Relaxed crystal structures

B4PF9 (Pnma), relaxed in r2SCAN:
{"group": "Pnma", "cell": {"a": 13.677, "b": 10.342, "c": 5.928}, "sites": [["B", "4c", 0.2227, 0.25, 0.1567], ["B", "4c", 0.2758, 0.25, 0.9006], ["B", "8d", 0.2371, 0.1182, 0.7598], ["P", "4c", 0.4094, 0.25, 0.9183], ["F", "4c", 0.1268, 0.25, 0.1824], ["F", "4c", 0.2739, 0.25, 0.3503], ["F", "4c", 0.4627, 0.25, 0.6914], ["F", "8d", 0.0432, 0.6352, 0.5389], ["F", "8d", 0.1438, 0.0999, 0.7106], ["F", "8d", 0.2032, 0.5236, 0.1887]]}
